Relaxed point defects in W4SeTe7 (P63mc)

Each is one defect in a periodic cell, named by the atoms that it adds and removes. Nearby atoms may have rearranged, and its site needn't be the most stable one. Unless it was free, the lattice is the bulk crystal's, which may come from another functional.

One interstitial W atom (Se6Te42W25, charge +5, atomic moments summing to 1 μB), loosely relaxed in r2SCAN+rVV10:
73
Lattice="10.521 6.0743 0 0 12.1485 0 0 0 14.1693" pbc="T T T"
Te 8.749 7.089 1.735
Te 0 10.103 1.733
Te 3.496 10.087 1.687
Te 10.484 10.12 1.673
Te 1.721 13.139 1.745
Te 3.473 4.027 1.803
Te 5.227 7.004 1.834
Te 1.725 7.072 1.756
Te 6.983 10.093 1.77
Te 5.228 13.14 1.78
Te 8.692 13.164 1.814
Te 6.993 16.177 1.799
W 1.624 5.047 3.56
W 3.463 8.122 3.577
W 7.004 8.065 3.587
W 10.493 8.136 3.553
W 1.778 11.094 3.552
W 5.183 11.076 3.564
W 8.778 11.09 3.568
W 3.443 14.121 3.573
W 10.501 14.173 3.579
W 8.84 17.249 3.573
W 5.228 4.963 3.689
W 6.92 14.164 3.662
Se 7.159 16.251 5.088
Se 3.475 10.092 5.159
Se 10.466 10.103 5.163
Te 1.685 0.972 5.382
Te 3.324 3.994 5.408
Te 1.716 7.08 5.38
Te 5.22 7.097 5.396
Te 8.783 7.121 5.398
Te 0.05 10.113 5.389
Te 6.991 10.1 5.368
Te 5.133 13.059 5.444
Te 8.759 13.116 5.382
W 5.565 3.278 6.688
Te 3.558 2.062 8.676
Te 0.043 8.119 8.722
Te 7.049 8.128 8.719
Te 0.019 2.027 8.828
Te 5.272 5.021 8.848
Te 1.771 5.069 8.785
Te 8.796 5.082 8.793
Te 3.518 8.131 8.802
Te 8.798 11.143 8.797
Te 1.761 11.16 8.821
Te 5.275 11.161 8.798
Te 6.98 14.222 8.826
W 3.472 3.979 10.606
W 0.04 4.077 10.601
W 7.076 4.085 10.634
W 1.739 7.099 10.59
W 8.722 7.1 10.605
W 5.331 7.163 10.575
W 7.033 10.102 10.588
W 3.536 10.16 10.602
W 1.845 13.209 10.61
W 5.185 13.194 10.606
W 8.858 13.197 10.571
W 10.516 16.164 10.602
Se 3.517 2.039 12.237
Se 0.022 8.1 12.195
Se 7.021 8.126 12.196
Te 0.015 2.028 12.39
Te 1.77 5.08 12.425
Te 5.256 5.091 12.374
Te 8.798 5.082 12.448
Te 3.532 8.111 12.393
Te 1.757 11.158 12.4
Te 5.285 11.155 12.411
Te 8.787 11.169 12.394
Te 7.033 14.168 12.378

One interstitial W atom (Se6Te42W25, charge +3, atomic moments summing to 2.8 μB), relaxed in r2SCAN+rVV10:
73
Lattice="10.521 6.0743 0 0 12.1485 0 0 0 14.1693" pbc="T T T"
Te 1.702 0.993 1.726
Te 6.997 4.049 1.696
Te 3.454 4.051 1.72
Te 1.715 7.087 1.741
Te 5.23 7.093 1.717
Te 8.749 7.077 1.74
Te 3.474 10.106 1.669
Te 6.987 10.105 1.741
Te 10.481 10.12 1.67
Te 5.228 13.13 1.72
Te 8.746 13.149 1.714
Te 10.494 16.201 1.742
W 3.452 2.005 3.508
W 1.653 5.043 3.53
W 5.234 5.068 3.509
W 3.482 8.129 3.537
W 6.986 8.069 3.549
W 10.489 8.143 3.543
W 1.77 11.105 3.543
W 5.181 11.078 3.528
W 8.769 11.122 3.537
W 6.995 14.165 3.511
W 10.468 14.178 3.549
W 8.733 5.058 3.555
Se 6.95 4.025 5.081
Se 3.476 10.098 5.137
Se 10.472 10.125 5.134
Te 1.716 1.002 5.347
Te 3.454 4.042 5.302
Te 1.714 7.091 5.337
Te 6.987 10.107 5.336
Te 5.214 13.133 5.301
Te 5.219 7.083 5.352
Te 8.754 7.093 5.362
Te 8.732 13.145 5.353
Te 10.509 16.2 5.359
W 5.44 3.147 6.972
Te 0.014 2.021 8.838
Te 1.78 5.064 8.828
Te 0.046 8.102 8.761
Te 3.53 8.124 8.817
Te 7.045 8.124 8.758
Te 1.76 11.142 8.835
Te 5.282 11.148 8.828
Te 8.805 11.131 8.814
Te 3.561 14.195 8.765
Te 8.793 17.219 8.827
Te 5.278 5.06 8.927
Te 7.025 14.182 8.919
W 0.029 4.058 10.632
W 1.762 7.111 10.622
W 8.738 7.102 10.63
W 5.325 7.166 10.629
W 0.008 10.081 10.628
W 3.53 10.137 10.631
W 7.048 10.104 10.62
W 1.822 13.189 10.631
W 8.874 13.162 10.625
W 3.493 3.996 10.666
W 5.218 13.165 10.666
W 7.081 16.229 10.687
Se 0.039 8.097 12.226
Se 7.038 8.126 12.229
Se 3.513 14.168 12.26
Te 0.022 2.02 12.425
Te 5.27 5.096 12.439
Te 3.532 8.111 12.442
Te 1.762 11.146 12.427
Te 5.29 11.126 12.45
Te 8.793 11.141 12.443
Te 7.057 14.156 12.438
Te 1.765 5.082 12.454
Te 8.819 17.232 12.473

One interstitial W atom (Se6Te42W25, charge +1, atomic moments summing to 0.9 μB), relaxed in r2SCAN+rVV10:
73
Lattice="10.521 6.0743 0 0 12.1485 0 0 0 14.1693" pbc="T T T"
Te 6.864 3.967 1.531
Te 3.647 10.045 1.535
Te 10.519 10.296 1.531
Te 3.453 4.063 1.732
Te 5.269 7.041 1.73
Te 1.789 7.124 1.718
Te 7.058 10.141 1.725
Te 5.246 13.113 1.72
Te 8.729 13.202 1.735
Te 1.791 1.044 1.765
Te 8.731 7.105 1.764
Te 10.51 16.153 1.765
W 8.346 4.824 3.532
W 5.276 4.974 3.528
W 1.661 5.102 3.529
W 0.013 8.044 3.542
W 6.967 8.132 3.539
W 3.556 8.165 3.53
W 10.517 8.584 3.531
W 2.168 10.896 3.534
W 5.231 11.059 3.53
W 8.848 11.161 3.528
W 3.562 14.196 3.543
W 6.93 14.236 3.53
W 0.002 0.001 3.561
Te 1.796 1.056 5.34
Se 6.837 3.953 5.274
Te 3.452 4.078 5.332
Te 5.26 7.037 5.333
Te 8.718 7.112 5.337
Se 3.675 10.028 5.276
Te 7.057 10.151 5.339
Se 10.517 10.325 5.273
Te 5.254 13.109 5.349
Te 8.717 13.194 5.329
Te 10.502 16.142 5.341
Te 1.796 7.118 5.35
Te 3.508 2.025 8.744
Te 0.002 8.102 8.745
Te 7.019 8.098 8.744
Te 0.002 2.023 8.819
Te 1.758 5.065 8.816
Te 5.257 5.063 8.814
Te 8.771 5.064 8.82
Te 3.513 8.096 8.816
Te 1.752 11.138 8.816
Te 5.267 11.135 8.817
Te 8.766 11.142 8.814
Te 7.016 14.17 8.816
W 3.511 4.001 10.607
W 7.013 4.049 10.617
W 0.001 4.052 10.617
W 1.715 7.113 10.607
W 5.31 7.108 10.607
W 8.729 7.111 10.613
W 0.007 10.077 10.612
W 3.509 10.124 10.617
W 7.023 10.073 10.608
W 1.799 13.182 10.611
W 5.221 13.185 10.607
W 8.813 13.185 10.608
Se 3.509 2.025 12.21
Se 0.002 8.099 12.211
Se 7.016 8.099 12.213
Te 0.003 2.02 12.415
Te 1.764 5.068 12.406
Te 5.253 5.066 12.409
Te 3.513 8.089 12.406
Te 1.751 11.14 12.419
Te 5.273 11.139 12.405
Te 8.762 11.144 12.41
Te 7.015 14.164 12.407
Te 8.774 17.212 12.415

Se in place of one W atom (Se7Te42W23, charge +2), relaxed in r2SCAN+rVV10:
72
Lattice="10.521 6.0743 0 0 12.1485 0 0 0 14.1693" pbc="T T T"
Te 0.221 4.016 1.602
Te 3.605 3.996 1.646
Te 7.046 4.087 1.627
Te 3.409 10.111 1.62
Te 1.722 7.085 1.727
Te 5.221 7.076 1.724
Te 8.773 7.111 1.723
Te 6.791 10.095 1.687
Te 1.804 13.148 1.721
Te 10.517 16.313 1.686
Te 5.32 13.143 1.832
Te 8.794 13.219 1.904
W 0.079 2.017 3.529
W 1.921 4.997 3.506
W 5.27 5.02 3.521
W 8.719 5.072 3.541
W 6.955 8.061 3.549
W 3.458 8.164 3.522
W 0.023 8.273 3.497
Se 8.786 10.171 3.51
W 1.767 11.12 3.55
W 3.523 2.061 3.555
W 5.038 11.035 3.563
W 6.999 14.422 3.62
Se 0.283 4.032 5.152
Se 6.99 4.2 5.193
Se 3.39 10.076 5.202
Te 1.71 7.075 5.287
Te 5.193 7.078 5.337
Te 5.281 13.141 5.337
Te 8.71 13.287 5.274
Te 3.59 4.039 5.406
Te 8.779 7.119 5.362
Te 6.774 10.087 5.425
Te 1.786 13.147 5.366
Te 10.48 16.257 5.397
Te 0.004 2.02 8.836
Te 1.759 5.057 8.837
Te 5.261 5.06 8.838
Te 3.506 8.093 8.839
Te 7.016 8.096 8.764
Te 1.752 11.135 8.833
Te 5.265 11.134 8.84
Te 8.766 11.136 8.831
Te 3.516 14.171 8.772
Te 7.02 14.164 8.826
Te 10.518 14.16 8.761
Te 8.767 17.207 8.839
W -0.001 4.046 10.638
W 3.515 4.003 10.633
W 1.708 7.103 10.632
W 5.31 7.103 10.629
W 8.727 7.112 10.629
W 0.006 10.065 10.624
W 3.507 10.124 10.636
W 7.024 10.071 10.631
W 1.8 13.177 10.629
W 5.234 13.182 10.632
W 8.809 13.181 10.629
W 7.014 16.182 10.636
Se 7.017 8.097 12.231
Se 3.513 14.168 12.226
Se 10.517 14.169 12.232
Te 0.002 2.014 12.429
Te 1.762 5.058 12.432
Te 5.262 5.063 12.432
Te 3.508 8.086 12.425
Te 1.745 11.135 12.426
Te 5.27 11.134 12.429
Te 8.764 11.14 12.439
Te 7.024 14.158 12.444
Te 8.777 17.208 12.419

Se in place of one W atom (Se7Te42W23, charge -2), relaxed in r2SCAN+rVV10:
72
Lattice="10.521 6.0743 0 0 12.1485 0 0 0 14.1693" pbc="T T T"
Te 0.197 4.032 1.618
Te 7.011 4.109 1.626
Te 3.41 10.09 1.623
Te 3.553 4.019 1.704
Te 1.728 7.089 1.742
Te 6.84 10.149 1.722
Te 1.795 13.133 1.703
Te 8.767 13.224 1.743
Te 5.215 7.087 1.766
Te 8.782 7.129 1.788
Te 5.33 13.146 1.845
Te 10.488 16.223 1.752
W 3.487 2.032 3.549
W 5.295 5.007 3.538
W 8.672 5.055 3.546
W 3.431 8.16 3.548
W 1.786 11.122 3.543
W 7.08 14.383 3.549
W 0.156 2.041 3.56
W 1.876 5.062 3.552
W 0.03 8.139 3.552
W 6.93 8.123 3.569
Se 8.825 10.108 3.598
W 5.023 11.009 3.564
Se 7.001 4.121 5.202
Se 3.38 10.08 5.219
Se 0.303 3.987 5.261
Te 5.197 7.066 5.334
Te 8.784 7.115 5.334
Te 5.325 13.156 5.265
Te 8.75 13.218 5.343
Te 10.487 16.23 5.344
Te 3.569 4.026 5.384
Te 1.726 7.087 5.358
Te 6.757 10.128 5.446
Te 1.807 13.111 5.393
Te 7.017 8.104 8.745
Te 10.517 14.175 8.737
Te 0.004 2.029 8.813
Te 3.513 2.029 8.75
Te 1.757 5.07 8.819
Te 5.261 5.069 8.826
Te 8.769 5.066 8.822
Te 3.507 8.102 8.816
Te 1.747 11.141 8.823
Te 5.258 11.146 8.825
Te 8.762 11.148 8.813
Te 7.016 14.175 8.804
W 1.796 1.042 10.616
W 3.509 4.008 10.617
W 0 4.053 10.62
W 1.714 7.119 10.615
W 5.305 7.12 10.615
W 8.732 7.119 10.613
W 0.001 10.074 10.614
W 3.506 10.125 10.625
W 7.018 10.08 10.613
W 5.229 13.196 10.62
W 8.806 13.195 10.613
W 7.015 16.191 10.626
Se 3.51 2.03 12.219
Se 7.018 8.106 12.219
Se 10.518 14.176 12.219
Te 0.002 2.026 12.423
Te 1.757 5.071 12.419
Te 5.258 5.073 12.419
Te 8.773 5.071 12.419
Te 3.51 8.095 12.425
Te 1.744 11.142 12.42
Te 5.266 11.143 12.422
Te 8.763 11.147 12.424
Te 7.021 14.167 12.44

Se in place of one W atom (Se7Te42W23, charge +1, atomic moments summing to 0.7 μB), relaxed in r2SCAN+rVV10:
72
Lattice="10.521 6.0743 0 0 12.1485 0 0 0 14.1693" pbc="T T T"
Te 0.234 4.024 1.607
Te 7.031 4.109 1.637
Te 3.404 10.102 1.626
Te 3.597 4.018 1.689
Te 1.721 7.097 1.739
Te 5.213 7.083 1.72
Te 8.769 7.121 1.739
Te 6.794 10.103 1.675
Te 1.791 13.141 1.694
Te 10.496 16.273 1.706
Te 5.295 13.152 1.802
Te 8.767 13.161 1.96
W 0.109 2.026 3.53
W 3.495 2.031 3.543
W 1.891 5.03 3.524
W 5.303 5.047 3.528
W 8.711 5.074 3.542
W 6.926 8.087 3.544
W 0.029 8.235 3.546
W 3.46 8.151 3.53
Se 8.793 10.125 3.508
W 5.056 11.042 3.544
W 1.755 11.139 3.538
W 6.995 14.384 3.576
Se 0.28 4.027 5.164
Se 7.007 4.16 5.185
Se 3.395 10.094 5.178
Te 1.734 7.086 5.326
Te 5.202 7.085 5.35
Te 8.774 7.129 5.34
Te 5.271 13.154 5.314
Te 8.738 13.256 5.279
Te 3.593 4.036 5.373
Te 6.775 10.119 5.41
Te 1.782 13.142 5.38
Te 10.489 16.275 5.389
Te 0.006 2.02 8.833
Te 1.762 5.057 8.832
Te 5.263 5.06 8.836
Te 3.509 8.094 8.835
Te 7.018 8.097 8.763
Te 1.753 11.135 8.833
Te 5.265 11.135 8.839
Te 8.767 11.135 8.83
Te 3.517 14.168 8.769
Te 7.02 14.165 8.828
Te 10.52 14.167 8.761
Te 8.769 17.209 8.836
W 0.003 4.047 10.634
W 3.516 4 10.629
W 1.711 7.105 10.628
W 5.31 7.106 10.627
W 8.73 7.111 10.628
W 0.006 10.069 10.625
W 3.508 10.122 10.635
W 7.023 10.073 10.63
W 1.8 13.178 10.628
W 5.234 13.184 10.634
W 8.81 13.18 10.627
W 7.017 16.186 10.636
Se 7.018 8.097 12.23
Se 3.513 14.169 12.227
Se 10.519 14.169 12.229
Te 0.003 2.016 12.429
Te 1.764 5.06 12.43
Te 5.261 5.064 12.429
Te 3.509 8.087 12.427
Te 1.747 11.135 12.428
Te 5.269 11.135 12.43
Te 8.767 11.139 12.437
Te 7.028 14.16 12.444
Te 8.777 17.21 12.423

Se in place of one W atom (Se7Te42W23, charge -1, atomic moments summing to 0.8 μB), relaxed in r2SCAN+rVV10:
72
Lattice="10.521 6.0743 0 0 12.1485 0 0 0 14.1693" pbc="T T T"
Te 0.196 4.034 1.641
Te 7.017 4.115 1.628
Te 3.411 10.091 1.633
Te 3.565 4.02 1.713
Te 1.723 7.093 1.741
Te 6.841 10.133 1.701
Te 1.79 13.136 1.694
Te 8.765 13.229 1.745
Te 5.215 7.085 1.754
Te 8.778 7.128 1.776
Te 5.325 13.148 1.833
Te 10.493 16.23 1.751
W 3.481 2.021 3.546
W 5.304 5.02 3.537
W 1.868 5.062 3.55
W 8.683 5.066 3.544
W 3.443 8.146 3.546
W 1.78 11.147 3.543
W 7.083 14.379 3.545
W 0.145 2.028 3.557
W 0.014 8.139 3.554
W 6.925 8.109 3.566
Se 8.803 10.113 3.588
W 5.047 11.013 3.558
Se 0.294 3.992 5.23
Se 7.009 4.126 5.192
Se 3.39 10.084 5.2
Te 5.199 7.064 5.343
Te 8.779 7.116 5.341
Te 5.323 13.158 5.27
Te 8.75 13.215 5.324
Te 10.494 16.24 5.344
Te 3.578 4.026 5.371
Te 1.726 7.088 5.358
Te 1.804 13.119 5.399
Te 6.767 10.108 5.463
Te 10.516 14.176 8.743
Te 0.003 2.027 8.821
Te 3.513 2.027 8.758
Te 1.758 5.068 8.823
Te 5.26 5.068 8.828
Te 8.769 5.066 8.824
Te 3.506 8.101 8.822
Te 7.016 8.104 8.752
Te 1.748 11.14 8.825
Te 5.259 11.145 8.83
Te 8.762 11.147 8.817
Te 7.016 14.176 8.811
W 1.796 1.039 10.619
W 3.51 4.008 10.62
W -0.001 4.054 10.623
W 1.712 7.117 10.617
W 5.304 7.116 10.618
W 8.73 7.116 10.618
W 0.002 10.076 10.616
W 3.505 10.126 10.627
W 7.018 10.081 10.617
W 5.23 13.194 10.623
W 8.805 13.192 10.616
W 7.016 16.194 10.628
Se 3.51 2.03 12.22
Se 7.016 8.105 12.219
Se 10.517 14.176 12.219
Te 0.001 2.025 12.422
Te 1.757 5.07 12.421
Te 5.258 5.072 12.421
Te 8.775 5.069 12.421
Te 3.507 8.095 12.424
Te 1.744 11.142 12.422
Te 5.265 11.143 12.423
Te 8.763 11.147 12.426
Te 7.02 14.17 12.438

Te in place of one W atom (Se6Te43W23, charge +2), relaxed in r2SCAN+rVV10:
72
Lattice="10.521 6.0743 0 0 12.1485 0 0 0 14.1693" pbc="T T T"
Te 0.275 3.968 1.588
Te 3.635 3.981 1.623
Te 7.047 4.115 1.61
Te 6.729 10.03 1.643
Te 3.376 10.092 1.598
Te 5.205 7.062 1.728
Te 8.775 7.121 1.719
Te 1.821 13.138 1.731
Te 10.501 16.305 1.674
Te 1.695 7.059 1.754
Te 5.349 13.124 1.826
Te 8.781 13.282 1.815
W 0.072 1.987 3.536
W 3.552 2.066 3.546
W 1.974 4.953 3.513
W 5.277 4.997 3.519
W 8.721 5.078 3.539
W 6.961 8.03 3.546
W 3.441 8.165 3.522
Te 8.775 10.51 3.541
W 4.996 11.008 3.539
W 1.763 11.101 3.542
W 10.519 14.368 3.512
W 7.031 14.446 3.591
Se 0.34 3.986 5.179
Se 7.005 4.193 5.198
Se 3.37 10.064 5.203
Te 1.691 7.049 5.279
Te 5.179 7.058 5.33
Te 5.327 13.119 5.302
Te 8.734 13.35 5.349
Te 3.631 4.013 5.427
Te 8.778 7.119 5.369
Te 1.811 13.129 5.352
Te 10.484 16.274 5.402
Te 6.684 10.018 5.457
Te 0.004 2.02 8.836
Te 1.76 5.059 8.839
Te 5.261 5.063 8.842
Te -0.001 8.092 8.764
Te 3.505 8.093 8.84
Te 7.014 8.096 8.769
Te 1.751 11.135 8.836
Te 5.261 11.137 8.849
Te 8.764 11.137 8.832
Te 3.515 14.17 8.771
Te 7.015 14.168 8.831
Te 8.767 17.207 8.841
W 0 4.046 10.638
W 3.515 4.001 10.633
W 1.708 7.107 10.634
W 5.306 7.107 10.633
W 8.727 7.113 10.631
W 0.005 10.067 10.628
W 3.502 10.122 10.64
W 7.021 10.073 10.634
W 1.801 13.179 10.63
W 5.228 13.187 10.638
W 8.807 13.184 10.631
W 7.013 16.186 10.64
Se 7.016 8.099 12.234
Se 3.51 14.171 12.232
Se 10.517 14.17 12.235
Te 0.003 2.015 12.43
Te 1.762 5.06 12.43
Te 5.26 5.066 12.432
Te 3.504 8.086 12.432
Te 1.743 11.138 12.429
Te 5.265 11.137 12.431
Te 8.763 11.141 12.441
Te 7.021 14.163 12.445
Te 8.776 17.21 12.422

Te in place of one W atom (Se6Te43W23, charge -2), relaxed in r2SCAN+rVV10:
72
Lattice="10.521 6.0743 0 0 12.1485 0 0 0 14.1693" pbc="T T T"
Te 0.305 3.872 1.362
Te 7.006 4.135 1.687
Te 5.161 7.083 1.681
Te 3.436 10.087 1.676
Te 10.477 16.287 1.678
Te 3.568 4.027 1.751
Te 1.642 7.046 1.849
Te 8.748 7.201 1.84
Te 6.885 10.086 1.791
Te 1.805 13.116 1.767
Te 5.294 13.142 1.76
Te 8.736 13.29 1.787
W 5.28 5.122 3.55
W 0.142 2.141 3.564
W 1.734 4.867 3.563
W 8.748 5.076 3.555
W 6.803 8.03 3.568
W 3.49 8.123 3.555
Te 9.328 10.815 3.612
W 1.721 11.064 3.552
W 5.07 11.111 3.56
W 3.562 14.152 3.558
W 6.944 14.343 3.559
W 10.464 14.396 3.568
Se 6.999 4.15 5.156
Se 3.42 10.084 5.173
Te 1.65 7.047 5.274
Te 8.75 7.194 5.283
Te 1.807 13.103 5.341
Te 3.58 4.032 5.356
Te 5.148 7.073 5.433
Te 6.837 10.076 5.361
Te 5.288 13.146 5.357
Te 8.72 13.338 5.367
Te 10.478 16.304 5.437
Se 0.384 3.826 5.543
Te 7.009 8.104 8.731
Te 3.509 14.172 8.736
Te 10.515 14.175 8.731
Te 1.76 5.071 8.811
Te 5.26 5.065 8.814
Te 8.762 5.065 8.805
Te 3.502 8.102 8.804
Te 10.518 8.09 8.81
Te 1.751 11.136 8.814
Te 5.259 11.14 8.804
Te 8.759 11.141 8.804
Te 7.011 14.173 8.804
W 0.001 4.048 10.609
W 3.512 4.002 10.604
W 1.713 7.122 10.603
W 5.297 7.115 10.604
W 8.719 7.108 10.603
W 3.512 10.124 10.616
W 7.009 10.08 10.603
W 1.797 13.182 10.604
W 5.225 13.183 10.609
W 8.803 13.189 10.604
W 7.016 16.193 10.616
W 10.516 16.153 10.604
Se 3.508 2.025 12.207
Se 7.009 8.103 12.206
Se 10.515 14.176 12.206
Te 1.764 5.074 12.399
Te 5.256 5.068 12.41
Te 8.769 5.068 12.417
Te 3.503 8.095 12.418
Te 10.517 8.085 12.401
Te 1.747 11.139 12.409
Te 5.267 11.139 12.421
Te 8.76 11.141 12.413
Te 7.015 14.167 12.422

Te in place of one W atom (Se6Te43W23, charge +1, atomic moments summing to 0.9 μB), relaxed in r2SCAN+rVV10:
72
Lattice="10.521 6.0743 0 0 12.1485 0 0 0 14.1693" pbc="T T T"
Te 0.274 3.971 1.601
Te 3.624 3.995 1.645
Te 7.028 4.134 1.631
Te 6.743 10.032 1.649
Te 3.381 10.087 1.609
Te 5.204 7.073 1.727
Te 8.773 7.128 1.723
Te 1.809 13.137 1.714
Te 10.49 16.274 1.696
Te 1.697 7.063 1.774
Te 5.33 13.127 1.811
Te 8.768 13.266 1.794
W 0.078 1.984 3.538
W 3.529 2.051 3.539
W 1.961 4.964 3.529
W 5.277 5.025 3.527
W 8.719 5.091 3.539
W 6.957 8.035 3.549
W 3.453 8.155 3.532
W 5.015 11.007 3.537
W 1.758 11.125 3.537
Te 8.789 10.54 3.553
W 10.512 14.33 3.551
W 7.043 14.406 3.553
Se 0.334 3.967 5.196
Se 7.014 4.162 5.176
Se 3.373 10.077 5.192
Te 1.708 7.053 5.303
Te 5.188 7.063 5.346
Te 5.32 13.129 5.282
Te 8.751 13.31 5.348
Te 3.629 4.007 5.416
Te 8.777 7.123 5.366
Te 6.695 10.028 5.45
Te 1.807 13.131 5.363
Te 10.495 16.286 5.39
Te 0.004 2.02 8.835
Te 1.759 5.06 8.835
Te 5.261 5.063 8.839
Te 3.506 8.094 8.835
Te 7.016 8.096 8.768
Te 1.75 11.135 8.835
Te 5.261 11.138 8.844
Te 8.764 11.138 8.83
Te 3.515 14.168 8.769
Te 7.015 14.168 8.829
Te 10.519 14.17 8.761
Te 8.768 17.208 8.837
W 0.001 4.048 10.635
W 3.513 4 10.63
W 1.711 7.109 10.629
W 5.304 7.109 10.63
W 8.729 7.11 10.629
W 0.004 10.071 10.627
W 3.503 10.12 10.637
W 7.02 10.074 10.631
W 1.798 13.179 10.629
W 5.23 13.188 10.635
W 8.807 13.183 10.628
W 7.015 16.188 10.637
Se 7.016 8.098 12.23
Se 3.51 14.171 12.23
Se 10.518 14.171 12.23
Te 0.002 2.017 12.429
Te 1.762 5.062 12.428
Te 5.259 5.066 12.428
Te 3.504 8.087 12.431
Te 1.744 11.138 12.429
Te 5.264 11.137 12.429
Te 8.764 11.14 12.439
Te 7.022 14.165 12.445
Te 8.775 17.211 12.425

Te in place of one W atom (Se6Te43W23, charge -1, atomic moments summing to 0.9 μB), relaxed in r2SCAN+rVV10:
72
Lattice="10.521 6.0743 0 0 12.1485 0 0 0 14.1693" pbc="T T T"
Te 0.291 3.882 1.381
Te 3.558 4.02 1.737
Te 6.995 4.159 1.665
Te 5.167 7.09 1.685
Te 3.409 10.085 1.66
Te 1.804 13.129 1.749
Te 10.472 16.276 1.681
Te 1.662 7.043 1.822
Te 8.759 7.185 1.819
Te 6.874 10.067 1.782
Te 5.325 13.123 1.796
Te 8.744 13.312 1.779
W 5.262 5.114 3.546
W 1.712 11.091 3.547
W 0.13 2.123 3.56
W 1.743 4.892 3.56
W 8.738 5.074 3.551
W 6.841 8.004 3.567
W 3.481 8.124 3.551
Te 9.289 10.832 3.608
W 5.05 11.04 3.558
W 3.552 14.155 3.553
W 6.993 14.404 3.559
W 10.512 14.372 3.566
Se 6.99 4.179 5.171
Se 3.39 10.079 5.177
Te 1.671 7.043 5.295
Te 8.764 7.177 5.3
Te 5.317 13.128 5.32
Te 3.571 4.025 5.362
Te 5.152 7.076 5.424
Te 6.825 10.055 5.369
Te 1.806 13.115 5.351
Te 8.73 13.362 5.372
Te 10.477 16.295 5.427
Se 0.367 3.839 5.514
Te 7.01 8.103 8.738
Te 3.512 14.171 8.742
Te 10.516 14.175 8.737
Te 1.759 5.07 8.816
Te 5.259 5.066 8.818
Te 8.762 5.065 8.812
Te 3.502 8.103 8.811
Te 10.518 8.091 8.815
Te 1.75 11.138 8.818
Te 5.259 11.142 8.809
Te 8.758 11.143 8.807
Te 7.01 14.173 8.809
W 3.512 4.002 10.607
W 1.713 7.121 10.606
W 5.297 7.114 10.607
W 8.72 7.108 10.606
W 3.51 10.126 10.618
W 7.009 10.081 10.607
W 10.519 10.125 10.612
W 1.798 13.183 10.607
W 5.225 13.183 10.613
W 8.802 13.189 10.607
W 7.014 16.195 10.619
W 10.517 16.154 10.607
Se 3.508 2.025 12.21
Se 7.009 8.103 12.208
Se 10.516 14.177 12.208
Te 1.762 5.073 12.401
Te 5.254 5.068 12.411
Te 8.769 5.068 12.416
Te 3.503 8.096 12.417
Te 10.518 8.087 12.402
Te 1.746 11.141 12.411
Te 5.265 11.139 12.424
Te 8.759 11.142 12.416
Te 7.015 14.169 12.425

Te in place of one W atom (Se6Te43W23, charge -3, atomic moments summing to 0.9 μB), relaxed in r2SCAN+rVV10:
72
Lattice="10.521 6.0743 0 0 12.1485 0 0 0 14.1693" pbc="T T T"
Te 0.313 3.854 1.345
Te 5.139 7.062 1.648
Te 10.472 16.296 1.647
Te 7.007 4.134 1.68
Te 3.425 10.069 1.666
Te 3.575 4.011 1.752
Te 6.889 10.06 1.806
Te 1.811 13.099 1.766
Te 5.312 13.119 1.774
Te 8.748 13.278 1.802
Te 1.632 7.029 1.874
Te 8.745 7.203 1.865
W 5.282 5.129 3.549
W 1.707 11.044 3.549
W 0.171 2.145 3.565
W 1.73 4.824 3.564
W 6.743 7.994 3.563
W 3.507 8.11 3.555
Te 9.355 10.786 3.624
W 5.061 11.073 3.559
W 3.569 14.133 3.557
W 6.961 14.349 3.561
W 10.455 14.445 3.564
W 8.756 17.201 3.555
Se 6.999 4.151 5.163
Te 1.637 7.032 5.25
Se 3.408 10.066 5.179
Te 8.746 7.197 5.257
Te 1.815 13.083 5.34
Te 5.304 13.123 5.345
Te 3.591 4.016 5.353
Te 6.835 10.05 5.352
Te 8.731 13.331 5.359
Te 5.13 7.052 5.461
Te 10.476 16.31 5.463
Se 0.405 3.801 5.57
Te 7.005 8.095 8.712
Te 3.51 14.168 8.737
Te 10.517 14.176 8.72
Te 1.762 5.068 8.808
Te 5.259 5.063 8.821
Te 8.759 5.063 8.809
Te 3.497 8.098 8.809
Te 10.517 8.08 8.818
Te 1.748 11.129 8.809
Te 5.259 11.136 8.811
Te 8.756 11.138 8.825
Te 7.011 14.167 8.8
W 0.016 4.044 10.613
W 3.505 3.998 10.608
W 1.7 7.117 10.604
W 5.313 7.121 10.606
W 8.698 7.109 10.604
W 6.993 10.043 10.607
W 0.001 10.066 10.606
W 3.504 10.125 10.618
W 1.803 13.168 10.607
W 5.227 13.185 10.613
W 8.813 13.212 10.607
W 7.017 16.18 10.618
Se 0 8.104 12.225
Se 7.005 8.092 12.234
Se 3.507 14.169 12.21
Te 1.766 5.073 12.409
Te 5.257 5.066 12.407
Te 8.767 5.065 12.415
Te 3.5 8.092 12.415
Te 10.514 8.074 12.397
Te 1.745 11.132 12.418
Te 5.266 11.133 12.423
Te 8.755 11.139 12.399
Te 7.018 14.163 12.432
